Relaxed surfaces of IrAl (Pm-3m)

Miller indices refer to the conventional cell with roughly a = 3.0 Å. A slab's termination, or an adsorbate's site, needn't be the most stable one. Unless it was free, the lattice is the bulk crystal's, which may come from another functional.

A (110) slab (7 Al and 7 Ir atoms), relaxed in r2SCAN:
14
Lattice="2.9929 0 0 0 4.2325 0 0 0 27.0176" pbc="T T F"
Al 1.496 2.116 7.032
Ir 0 0 7.258
Al 1.496 0 9.238
Ir 0 2.116 9.337
Ir 0 0 11.411
Al 1.496 2.116 11.382
Al 1.496 0 13.509
Ir 0 2.116 13.509
Ir 0 0 15.607
Al 1.496 2.116 15.635
Ir 0 2.116 17.681
Al 1.496 0 17.78
Ir 0 0 19.76
Al 1.496 2.116 19.986

A (210) slab (24 Al and 24 Ir atoms), relaxed in r2SCAN:
48
Lattice="5.9857 0 0 0 6.6922 0 0 0 30.3814" pbc="T T F"
Al 1.496 6.183 7.349
Ir 3.052 1.311 7.988
Ir 5.927 1.311 7.988
Al 4.489 3.366 8.343
Al 1.496 3.235 8.378
Ir 0.006 5.233 9.143
Ir 2.987 5.233 9.143
Al 4.489 0.548 9.82
Al 1.496 0.637 9.835
Ir 2.999 2.645 10.554
Ir 5.98 2.645 10.554
Al 4.489 4.649 11.138
Al 1.496 4.654 11.102
Ir 0.001 6.665 11.868
Ir 2.991 6.665 11.868
Al 1.496 1.993 12.495
Al 4.489 1.987 12.496
Ir 0.001 4.003 13.189
Ir 2.992 4.003 13.189
Al 1.496 6.01 13.846
Al 4.489 6.011 13.847
Ir 0.001 1.337 14.531
Ir 2.992 1.337 14.531
Al 1.496 3.346 15.193
Al 4.489 3.346 15.188
Ir 2.994 5.355 15.851
Ir 5.985 5.355 15.851
Al 1.496 0.681 16.534
Al 4.489 0.682 16.535
Ir 2.994 2.689 17.193
Ir 5.984 2.689 17.193
Al 1.496 4.705 17.885
Al 4.489 4.699 17.886
Ir 2.994 0.027 18.513
Ir 5.984 0.027 18.513
Al 1.496 2.044 19.243
Al 4.489 2.038 19.279
Ir 0.006 4.047 19.827
Ir 2.987 4.047 19.827
Al 4.489 6.055 20.547
Al 1.496 6.145 20.561
Ir 2.998 1.459 21.239
Ir 5.98 1.459 21.239
Al 1.496 3.327 22.038
Al 4.489 3.457 22.003
Ir 0.059 5.381 22.394
Ir 2.934 5.381 22.394
Al 4.489 0.509 23.032

A (211) slab (26 Al and 26 Ir atoms), relaxed in r2SCAN:
52
Lattice="5.1838 0 0 0 8.4651 0 0 0 30.2038" pbc="T T F"
Al 2.501 8.464 7.245
Ir 5.139 8.464 7.416
Al 0.817 2.177 8.291
Al 0.817 6.288 8.293
Ir 3.392 2.057 8.487
Ir 3.391 6.409 8.487
Al 4.304 4.233 9.341
Ir 1.684 4.232 9.586
Ir 1.65 0 9.728
Al 4.249 -0.001 9.664
Al 2.564 2.135 10.805
Al 2.561 6.33 10.807
Ir 5.162 2.136 10.866
Ir 5.16 6.329 10.868
Al 0.87 4.234 11.987
Ir 3.426 0 12.089
Ir 3.459 4.233 12.069
Al 0.82 8.464 12.065
Ir 1.721 2.12 13.282
Al 4.313 2.124 13.256
Ir 1.715 6.345 13.286
Al 4.306 6.341 13.266
Ir 5.175 -0.001 14.504
Ir 0.01 4.233 14.494
Al 2.599 4.235 14.475
Al 2.58 8.462 14.498
Al 0.876 2.119 15.706
Ir 3.465 2.117 15.699
Al 0.857 6.346 15.729
Ir 3.446 6.348 15.71
Ir 1.741 4.237 16.918
Al 4.333 4.24 16.938
Ir 1.735 8.461 16.921
Al 4.327 8.457 16.947
Ir 0.03 2.116 18.115
Al 2.636 2.118 18.138
Ir 5.181 6.348 18.135
Al 2.586 6.348 18.217
Ir 3.48 4.252 19.336
Ir 3.477 8.445 19.337
Al 0.894 4.251 19.397
Al 0.892 8.447 19.399
Ir 1.806 2.116 20.476
Al 4.391 2.117 20.539
Ir 1.772 6.349 20.618
Al 4.336 6.348 20.863
Ir 0.064 0.06 21.717
Ir 0.065 4.173 21.717
Al 2.639 4.294 21.911
Al 2.639 8.405 21.912
Ir 3.5 2.117 22.787
Al 0.955 2.117 22.959

A (221) slab (30 Al and 30 Ir atoms), relaxed in r2SCAN:
60
Lattice="6.6922 0 0 -2.6769 8.0307 0 0 0 29.2843" pbc="T T F"
Ir 0.244 0.068 7.388
Al 0.697 2.509 7.698
Al -0.612 6.435 7.703
Ir 2.712 0.911 8.3
Ir 1.392 4.925 8.298
Al 3.431 3.365 8.526
Al 2.082 7.407 8.493
Ir 5.34 1.824 9.192
Ir 4.031 5.772 9.183
Al -0.691 4.234 9.463
Al 0.68 0.23 9.708
Ir 1.355 2.693 10.217
Ir 0.035 6.695 10.222
Al 3.367 1.121 10.653
Al 2.028 5.138 10.66
Ir 4.019 3.575 11.181
Ir 2.676 7.579 11.204
Al -0.672 2.015 11.604
Al -2.001 6.018 11.601
Ir 1.347 0.451 12.18
Ir 0.003 4.461 12.159
Al 2.017 2.908 12.651
Al 0.675 6.912 12.659
Ir 4.016 1.345 13.167
Ir 2.684 5.35 13.171
Al 4.689 3.795 13.629
Al 3.348 7.807 13.638
Ir -0.003 2.23 14.141
Ir -1.339 6.247 14.138
Al 2.008 0.669 14.642
Al 0.669 4.685 14.642
Ir 2.677 3.122 15.146
Ir 1.341 7.139 15.143
Al 4.683 1.562 15.646
Al 3.341 5.574 15.655
Ir 5.347 4.019 16.113
Ir 4.014 8.024 16.117
Al 0.664 2.457 16.625
Al -0.679 6.461 16.633
Ir 2.669 0.888 17.104
Ir 1.335 4.908 17.125
Al 3.339 3.352 17.683
Al 2.01 7.354 17.68
Ir 5.355 1.79 18.081
Ir 4.011 5.794 18.104
Al 0.649 0.217 18.632
Al -0.69 4.231 18.625
Ir 1.304 2.674 19.063
Ir -0.017 6.676 19.067
Al 3.335 1.109 19.576
Al 2.029 5.135 19.822
Ir 4 3.598 20.101
Ir 2.691 7.545 20.093
Al 5.949 1.962 20.791
Al 4.599 6.005 20.759
Ir 1.303 0.427 20.984
Ir -0.053 4.444 20.987
Al 1.95 2.934 21.581
Al 0.641 6.86 21.586
Ir 3.771 1.27 21.896
